Relaxed surfaces of CoNi7Si8 (P-1)

Miller indices refer to the conventional cell with roughly a = 7.8 Å, b = 7.8 Å, c = 8.3 Å, alpha = 115.6°, beta = 115.6°, gamma = 94.8°. A slab's termination, or an adsorbate's site, needn't be the most stable one. Unless it was free, the lattice is the bulk crystal's, which may come from another functional.

A (-111) slab (4 Co, 28 Ni and 32 Si atoms), relaxed in RPBE:
64
Lattice="8.7748 0 0 0.009 10.4429 0 0 0 22.3083" pbc="T T F"
Si 3.109 9.564 7.182
Si 3.099 4.3 7.294
Ni 1.045 0.121 7.391
Ni 1.057 5.356 7.413
Si 8.209 1.798 7.714
Ni 1.598 2.677 7.727
Si 8.294 7.085 7.716
Ni 1.668 7.918 7.704
Si 6.527 3.518 8.078
Si 6.581 8.744 8.082
Ni 4.355 2.583 8.206
Ni 4.373 7.887 8.162
Co 4.788 5.08 8.639
Ni 4.819 10.361 8.561
Si 2.73 1.028 8.741
Si 2.798 6.282 8.721
Co 7.526 0.051 9.219
Ni 7.535 5.289 9.173
Si 0.769 9.385 9.239
Si 0.8 4.184 9.276
Si 5.841 1.583 9.725
Si 5.781 6.808 9.704
Ni 7.907 2.633 9.908
Ni 7.861 7.86 9.935
Si 4.021 3.571 10.247
Si 4.003 8.812 10.237
Ni 1.868 2.569 10.518
Ni 1.865 7.806 10.494
Ni 2.396 5.207 10.814
Ni 2.388 10.419 10.84
Si 0.226 0.858 10.927
Si 0.233 6.114 10.943
Si 7.208 4.339 11.365
Si 7.215 9.595 11.382
Ni 5.053 0.035 11.469
Ni 5.045 5.247 11.494
Ni 5.577 2.647 11.814
Ni 5.573 7.885 11.79
Si 3.438 1.642 12.072
Si 3.42 6.882 12.061
Ni 8.355 2.594 12.373
Ni 8.309 7.821 12.4
Si 1.66 3.645 12.604
Si 1.6 8.871 12.583
Si 6.641 6.27 13.032
Si 6.672 1.069 13.069
Ni 8.681 5.165 13.136
Co 8.69 10.403 13.09
Si 4.643 4.172 13.587
Si 4.711 9.425 13.567
Ni 2.622 0.093 13.747
Co 2.653 5.374 13.669
Ni 3.068 2.566 14.147
Ni 3.086 7.871 14.103
Si 0.86 1.71 14.226
Si 0.914 6.935 14.231
Ni 5.773 2.535 14.605
Si 7.922 3.369 14.592
Ni 5.843 7.777 14.581
Si 8.006 8.655 14.594
Ni 6.384 5.097 14.895
Ni 6.396 10.332 14.918
Si 4.342 6.153 15.014
Si 4.333 0.89 15.127

A (-111) slab with N added as an adsorbate (4 Co, 1 N, 28 Ni and 32 Si atoms), relaxed in RPBE with the first 36 atoms held:
65
Lattice="8.7748 0 0 0.009 10.4429 0 0 0 22.3083" pbc="T T F"
Si 3.109 9.564 5.932
Si 3.099 4.3 6.044
Ni 1.045 0.121 6.141
Ni 1.057 5.356 6.163
Si 8.209 1.798 6.464
Ni 1.598 2.677 6.477
Si 8.294 7.085 6.466
Ni 1.668 7.918 6.454
Si 6.527 3.518 6.828
Si 6.581 8.744 6.832
Ni 4.373 7.887 6.912
Ni 4.355 2.583 6.956
Ni 4.819 10.361 7.311
Co 4.788 5.08 7.389
Si 2.73 1.028 7.491
Si 2.798 6.282 7.471
Ni 7.535 5.289 7.923
Co 7.526 0.051 7.969
Si 0.8 4.184 8.026
Si 0.769 9.385 7.989
Si 5.841 1.583 8.475
Si 5.781 6.808 8.454
Ni 7.907 2.633 8.658
Ni 7.861 7.86 8.685
Si 4.021 3.571 8.997
Si 4.003 8.812 8.987
Ni 1.865 7.806 9.244
Ni 1.868 2.569 9.268
Ni 2.396 5.207 9.564
Ni 2.388 10.419 9.59
Si 0.226 0.858 9.677
Si 0.233 6.114 9.693
Si 7.208 4.339 10.115
Si 7.215 9.595 10.132
Ni 5.053 0.035 10.219
Ni 5.045 5.247 10.244
Ni 5.575 7.888 10.534
Ni 5.577 2.652 10.558
Si 3.439 1.642 10.82
Si 3.424 6.902 10.79
Ni 8.367 2.598 11.118
Ni 8.261 7.815 11.245
Si 1.565 8.854 11.335
Si 1.678 3.64 11.353
Si 6.674 1.085 11.806
Si 6.627 6.229 11.761
Co 8.685 10.418 11.844
Ni 8.691 5.15 11.862
Si 4.655 4.162 12.347
Si 4.718 9.441 12.309
Co 2.691 5.381 12.383
Ni 2.625 0.087 12.474
Ni 3.105 7.881 12.813
Ni 3.075 2.562 12.899
Si 0.873 1.705 12.98
Si 0.96 6.805 13.064
Si 7.934 3.347 13.345
Ni 5.907 7.812 13.264
Ni 5.778 2.524 13.356
Si 8.07 8.771 13.471
Ni 6.404 5.079 13.651
Si 4.393 6.192 13.712
Ni 6.396 10.364 13.665
Si 4.321 0.889 13.883
N 0.36 7.752 14.347

A (-111) slab with N added as an adsorbate (4 Co, 1 N, 28 Ni and 32 Si atoms), relaxed in RPBE with the first 36 atoms held:
65
Lattice="8.7748 0 0 0.009 10.4429 0 0 0 22.3083" pbc="T T F"
Si 3.109 9.564 5.932
Si 3.099 4.3 6.044
Ni 1.045 0.121 6.141
Ni 1.057 5.356 6.163
Si 8.209 1.798 6.464
Ni 1.598 2.677 6.477
Si 8.294 7.085 6.466
Ni 1.668 7.918 6.454
Si 6.527 3.518 6.828
Si 6.581 8.744 6.832
Ni 4.373 7.887 6.912
Ni 4.355 2.583 6.956
Ni 4.819 10.361 7.311
Co 4.788 5.08 7.389
Si 2.73 1.028 7.491
Si 2.798 6.282 7.471
Ni 7.535 5.289 7.923
Co 7.526 0.051 7.969
Si 0.8 4.184 8.026
Si 0.769 9.385 7.989
Si 5.841 1.583 8.475
Si 5.781 6.808 8.454
Ni 7.907 2.633 8.658
Ni 7.861 7.86 8.685
Si 4.021 3.571 8.997
Si 4.003 8.812 8.987
Ni 1.865 7.806 9.244
Ni 1.868 2.569 9.268
Ni 2.396 5.207 9.564
Ni 2.388 10.419 9.59
Si 0.226 0.858 9.677
Si 0.233 6.114 9.693
Si 7.208 4.339 10.115
Si 7.215 9.595 10.132
Ni 5.053 0.035 10.219
Ni 5.045 5.247 10.244
Ni 5.567 7.906 10.528
Ni 5.592 2.645 10.578
Si 3.441 1.645 10.793
Si 3.41 6.921 10.814
Ni 8.341 2.6 11.222
Ni 8.295 7.821 11.188
Si 1.706 3.629 11.335
Si 1.611 8.85 11.369
Ni 8.711 5.169 11.727
Si 6.622 6.262 11.713
Si 6.678 1.017 11.78
Co 8.738 10.401 11.857
Si 4.773 4.2 12.37
Co 2.755 5.371 12.355
Si 4.738 9.385 12.356
Ni 2.701 0.103 12.489
Ni 3.178 2.59 12.866
Ni 3.063 7.86 12.889
Si 0.969 1.716 12.973
Ni 6.028 2.605 13.324
Si 0.821 6.573 13.334
Ni 5.967 7.783 13.309
Si 8.155 8.615 13.379
Si 8.185 3.475 13.618
Ni 6.51 10.292 13.644
Ni 6.488 5.214 13.695
Si 4.415 6.193 13.722
Si 4.519 0.964 13.787
N 8.544 5.182 13.881

A (100) slab with N added as an adsorbate (4 Co, 1 N, 28 Ni and 32 Si atoms), relaxed in RPBE with the first 49 atoms held:
65
Lattice="7.743 0 0 -3.527 7.694 0 0 0 27.8084" pbc="T T F"
Ni -3.189 7.532 6.103
Si 6.387 1.556 6.328
Si 2.255 0.753 6.57
Ni 4.452 0.451 6.759
Ni -0.772 6.183 7.048
Si 1.537 5.942 7.169
Ni 0.539 2.097 7.462
Si -1.135 3.882 7.474
Si 4.693 5.771 7.611
Si 2.176 3.684 7.947
Ni 3.072 7.553 8.028
Ni 4.444 3.559 8.365
Co 2.737 1.465 8.75
Si 4.972 1.272 8.873
Ni 0.408 4.963 9.073
Si -1.152 6.86 9.2
Si 0.513 0.893 9.419
Ni -1.084 2.749 9.564
Si 2.086 6.44 9.781
Co 4.388 6.327 9.911
Ni 2.702 4.183 10.315
Si 5.021 4.152 10.534
Ni 3.96 0.129 10.748
Si 2.388 1.977 10.93
Si 0.454 3.817 11.048
Ni -1.107 5.675 11.241
Si 5.583 1.682 11.423
Ni 0.127 1.571 11.646
Ni 2.681 7.113 12.017
Si -2.791 6.972 12.141
Ni 3.982 3.049 12.429
Si 2.389 4.845 12.545
Si 0.448 6.68 12.763
Ni 2.382 0.782 12.879
Si 5.628 4.553 13.167
Ni 0.156 4.412 13.292
Ni 6.238 2.26 13.662
Si 0.781 2.149 13.886
Ni 3.944 5.85 14.067
Si 5.91 0.014 14.261
Si 3.976 1.854 14.378
Ni 2.404 3.702 14.56
Si -2.184 7.373 14.775
Ni 0.135 7.343 14.993
Co -1.551 5.198 15.397
Si 0.752 5.085 15.527
Ni -0.294 1.083 15.744
Si 5.851 2.938 15.89
Si 3.989 4.666 16.108
Ni 2.422 6.604 16.283
Si 1.366 2.561 16.462
Co 3.619 2.386 16.589
Ni 1.952 0.277 16.887
Ni -0.25 3.988 17.319
Si 4.181 0.163 17.356
Si -1.815 5.783 17.684
Si 4.071 7.59 17.82
Ni 5.762 1.751 17.866
Si 1.303 5.587 18.138
Ni 3.633 5.321 18.238
Ni 1.896 3.405 18.556
Si 4.092 3.059 18.804
N 7.177 0.952 19.111
Si -0.121 2.597 19.315
Ni -1.821 4.15 19.276

A (100) slab with N added as an adsorbate (4 Co, 1 N, 28 Ni and 32 Si atoms), relaxed in RPBE with the first 49 atoms held:
65
Lattice="7.743 0 0 -3.527 7.694 0 0 0 27.8084" pbc="T T F"
Ni -3.189 7.532 6.103
Si 6.387 1.556 6.328
Si 2.255 0.753 6.57
Ni 4.452 0.451 6.759
Ni -0.772 6.183 7.048
Si 1.537 5.942 7.169
Ni 0.539 2.097 7.462
Si -1.135 3.882 7.474
Si 4.693 5.771 7.611
Si 2.176 3.684 7.947
Ni 3.072 7.553 8.028
Ni 4.444 3.559 8.365
Co 2.737 1.465 8.75
Si 4.972 1.272 8.873
Ni 0.408 4.963 9.073
Si -1.152 6.86 9.2
Si 0.513 0.893 9.419
Ni -1.084 2.749 9.564
Si 2.086 6.44 9.781
Co 4.388 6.327 9.911
Ni 2.702 4.183 10.315
Si 5.021 4.152 10.534
Ni 3.96 0.129 10.748
Si 2.388 1.977 10.93
Si 0.454 3.817 11.048
Ni -1.107 5.675 11.241
Si 5.583 1.682 11.423
Ni 0.127 1.571 11.646
Ni 2.681 7.113 12.017
Si -2.791 6.972 12.141
Ni 3.982 3.049 12.429
Si 2.389 4.845 12.545
Si 0.448 6.68 12.763
Ni 2.382 0.782 12.879
Si 5.628 4.553 13.167
Ni 0.156 4.412 13.292
Ni 6.238 2.26 13.662
Si 0.781 2.149 13.886
Ni 3.944 5.85 14.067
Si 5.91 0.014 14.261
Si 3.976 1.854 14.378
Ni 2.404 3.702 14.56
Si -2.184 7.373 14.775
Ni 0.135 7.343 14.993
Co -1.551 5.198 15.397
Si 0.752 5.085 15.527
Ni -0.294 1.083 15.744
Si 5.851 2.938 15.89
Si 3.989 4.666 16.108
Ni 2.414 6.606 16.327
Si 1.431 2.543 16.396
Co 3.643 2.361 16.574
Ni 1.909 0.32 16.841
Ni -0.233 3.81 17.239
Si 4.171 0.168 17.363
Ni 5.865 1.662 17.816
Si 4.046 7.613 17.819
Si -1.511 5.797 17.855
Si 1.348 5.411 18.113
Ni 3.724 5.334 18.288
N 0.07 6.604 18.541
Ni 1.939 3.285 18.555
Si 4.14 3.008 18.75
Si 0.001 2.204 19.008
Ni -1.684 3.896 19.226

A (100) slab (4 Co, 28 Ni and 32 Si atoms), relaxed in RPBE with the first 49 atoms held:
64
Lattice="7.743 0 0 -3.527 7.694 0 0 0 27.8084" pbc="T T F"
Ni -3.189 7.532 6.103
Si 6.387 1.556 6.328
Si 2.255 0.753 6.57
Ni 4.452 0.451 6.759
Ni -0.772 6.183 7.048
Si 1.537 5.942 7.169
Ni 0.539 2.097 7.462
Si -1.135 3.882 7.474
Si 4.693 5.771 7.611
Si 2.176 3.684 7.947
Ni 3.072 7.553 8.028
Ni 4.444 3.559 8.365
Co 2.737 1.465 8.75
Si 4.972 1.272 8.873
Ni 0.408 4.963 9.073
Si -1.152 6.86 9.2
Si 0.513 0.893 9.419
Ni -1.084 2.749 9.564
Si 2.086 6.44 9.781
Co 4.388 6.327 9.911
Ni 2.702 4.183 10.315
Si 5.021 4.152 10.534
Ni 3.96 0.129 10.748
Si 2.388 1.977 10.93
Si 0.454 3.817 11.048
Ni -1.107 5.675 11.241
Si 5.583 1.682 11.423
Ni 0.127 1.571 11.646
Ni 2.681 7.113 12.017
Si -2.791 6.972 12.141
Ni 3.982 3.049 12.429
Si 2.389 4.845 12.545
Si 0.448 6.68 12.763
Ni 2.382 0.782 12.879
Si 5.628 4.553 13.167
Ni 0.156 4.412 13.292
Ni 6.238 2.26 13.662
Si 0.781 2.149 13.886
Ni 3.944 5.85 14.067
Si 5.91 0.014 14.261
Si 3.976 1.854 14.378
Ni 2.404 3.702 14.56
Si -2.184 7.373 14.775
Ni 0.135 7.343 14.993
Co -1.551 5.198 15.397
Si 0.752 5.085 15.527
Ni -0.294 1.083 15.744
Si 5.851 2.938 15.89
Si 3.989 4.666 16.108
Ni 2.429 6.564 16.235
Si 1.389 2.561 16.434
Co 3.624 2.365 16.56
Ni 1.92 0.274 16.943
Ni -0.237 3.974 17.283
Si 4.189 0.147 17.362
Si -1.858 5.755 17.698
Ni 5.825 1.737 17.848
Si 3.972 7.643 17.831
Si 1.302 5.582 18.136
Ni 3.609 5.342 18.26
Ni 1.913 3.38 18.55
Si 4.111 3.079 18.737
Si -0.023 2.276 18.98
Ni -1.717 3.996 19.206
